Relaxed surfaces of Hf2NaCu3O6 (C2/m)

Miller indices refer to the conventional cell with roughly a = 5.7 Å, b = 9.8 Å, c = 6.1 Å, beta = 108.4°. A slab's termination, or an adsorbate's site, needn't be the most stable one. Unless it was free, the lattice is the bulk crystal's, which may come from another functional.

A (100) slab (12 Cu, 8 Hf, 4 Na and 24 O atoms), relaxed in r2SCAN:
48
Lattice="6.0894 0 0 0 9.8724 0 0 0 24.4402" pbc="T T F"
O 1.402 1.961 7.506
O 1.402 7.912 7.506
Na 0.308 0 7.923
O 5.163 4.936 7.922
Cu 3.365 4.936 8.148
Cu 3.07 2.002 8.215
Cu 3.07 7.871 8.215
O 1.569 4.936 8.314
Hf 0.326 3.304 8.367
Hf 0.326 6.569 8.367
O 4.814 1.972 8.78
O 4.814 7.9 8.78
O 0.425 3.127 10.362
O 0.425 6.746 10.362
O 0.244 0 10.485
Hf 5.06 1.638 10.807
Hf 5.06 8.235 10.807
Cu 2.027 0 10.885
Na 5.131 4.936 10.928
Cu 2.123 3.111 11.034
Cu 2.123 6.761 11.034
O 3.834 0 11.185
O 3.846 3.131 11.603
O 3.846 6.741 11.603
O 5.649 1.805 12.837
O 5.649 8.067 12.837
O 5.661 4.936 13.256
Cu 1.282 1.825 13.406
Cu 1.282 8.047 13.406
Na 4.364 0 13.512
Hf 4.434 3.298 13.633
Cu 1.378 4.936 13.555
Hf 4.434 6.574 13.633
O 3.162 4.936 13.955
O 2.981 1.81 14.078
O 2.981 8.063 14.078
O 4.681 2.964 15.66
O 4.681 6.908 15.66
O 1.837 0 16.127
Hf 3.08 1.633 16.073
Hf 3.08 8.24 16.073
Cu 0.336 2.934 16.225
Cu 0.336 6.938 16.225
Cu 0.041 0 16.292
O 4.332 0 16.518
Na 3.097 4.936 16.517
O 2.004 2.976 16.934
O 2.004 6.897 16.934

A (110) slab (18 Cu, 12 Hf, 6 Na and 36 O atoms), relaxed in r2SCAN:
72
Lattice="7.6578 0 0 0.6037 8.9482 0 0 0 29.2141" pbc="T T F"
Na 0.995 0.41 7.55
O 3.127 7.414 7.776
O 7.257 2.201 7.944
Cu 4.651 8.123 8.489
Cu 0.822 3.374 8.588
O 2.193 4.518 8.993
O 6.224 8.923 9.033
Hf 5.814 2.044 9.243
Hf 2.199 6.57 9.255
O 5.226 3.98 9.624
Cu 6.593 5.145 9.843
O 1.608 8.541 9.782
O 7.882 6.417 9.998
Cu 2.409 0.732 10.062
O 3.784 1.924 10.083
Hf 3.384 3.864 10.562
Hf 7.41 8.312 10.624
O 6.702 1.49 10.909
O 3.212 6 10.862
Cu 0.464 2.531 11.391
Cu 4.546 7.056 11.451
O 1.828 3.588 11.941
O 5.903 8.087 12.025
Na 1.261 5.854 12.235
Na 4.793 1.408 12.269
O 4.322 3.708 12.474
O 0.763 8.158 12.506
Cu 1.55 0.258 13.082
Cu 5.684 4.753 13.084
O 2.921 1.297 13.712
O 7.056 5.788 13.689
Hf 2.764 3.402 13.812
Hf 6.886 7.889 13.865
O 2.357 5.38 14.299
O 5.875 0.912 14.357
Cu 7.232 2.102 14.607
Cu 3.705 6.576 14.607
O 0.931 3.291 14.857
O 5.053 7.772 14.915
Hf 0.524 5.263 15.349
Hf 4.043 0.801 15.402
O 3.885 2.906 15.502
O 8.011 7.364 15.525
Cu 5.256 3.946 16.132
Cu 1.726 8.399 16.13
O 2.485 0.495 16.74
O 6.647 4.994 16.708
Na 2.014 2.796 16.945
Na 6.149 7.298 16.979
O 1.507 5.064 17.189
O 4.978 0.616 17.273
Cu 6.342 1.672 17.823
Cu 2.864 6.096 17.763
O 7.761 2.714 18.305
O 4.198 7.151 18.352
Hf 7.658 4.84 18.59
Hf 3.422 0.34 18.652
O 3.022 2.279 19.131
Cu 4.397 3.471 19.152
O 7.186 6.735 19.216
O 5.802 4.61 19.432
Cu 0.817 8.007 19.371
O 1.58 0.224 19.59
Hf 0.992 2.159 19.971
Hf 5.21 6.582 19.959
O 1.186 4.228 20.181
O 5.217 8.634 20.221
Cu 5.984 0.829 20.626
Cu 2.759 5.029 20.726
O 7.207 2.003 21.27
O 4.283 5.738 21.439
Na 5.811 3.793 21.664

A (13-1) slab (12 Cu, 8 Hf, 4 Na and 24 O atoms), relaxed in r2SCAN with the first 24 atoms held:
48
Lattice="6.9034 0 0 2.2378 8.6849 0 0 0 24.4798" pbc="T T F"
O 5.031 2.506 10.208
O 3.279 5.746 10.208
O 8.824 8.52 10.532
Cu 3.452 1.757 10.722
Hf 6.903 1.872 10.889
Cu 1.896 4.765 10.886
Na 5.348 4.765 10.886
Hf 3.793 7.659 10.884
Cu 7.245 7.773 11.05
O 1.872 1.011 11.24
O 7.418 3.784 11.564
O 5.665 7.025 11.565
O 6.389 1.827 12.916
O 3.476 7.271 12.915
O 5.031 4.6 13.239
Cu 1.896 6.523 13.43
Na 1.555 0.846 13.594
Cu 5.007 0.846 13.594
Hf 6.903 3.739 13.591
Hf 5.348 6.637 13.596
Cu 3.452 3.854 13.757
O 7.221 5.776 13.948
O 1.872 3.105 14.272
O 5.862 8.55 14.271
O 2.082 6.323 7.399
O 4.785 1.073 7.465
Cu 7.347 5.577 7.73
O 5.654 4.873 7.952
Na 8.907 8.544 7.968
O 3.403 3.728 8.096
Cu 3.47 0.074 8.237
Hf 5.204 2.787 8.235
Hf 3.71 5.749 8.238
Cu 1.818 3.002 8.523
O 7.133 2.21 8.832
O 4.36 7.659 8.856
O 6.673 3.401 15.648
O 4.781 6.637 15.624
Cu 5.086 2.609 15.957
Hf 1.699 2.824 16.245
Cu 3.433 5.537 16.243
Hf 5.431 8.547 16.242
O 3.5 1.883 16.384
O 1.249 0.738 16.528
Na 7.138 5.752 16.512
Cu 6.46 0.034 16.75
O 2.118 4.538 17.014
O 7.059 7.973 17.081
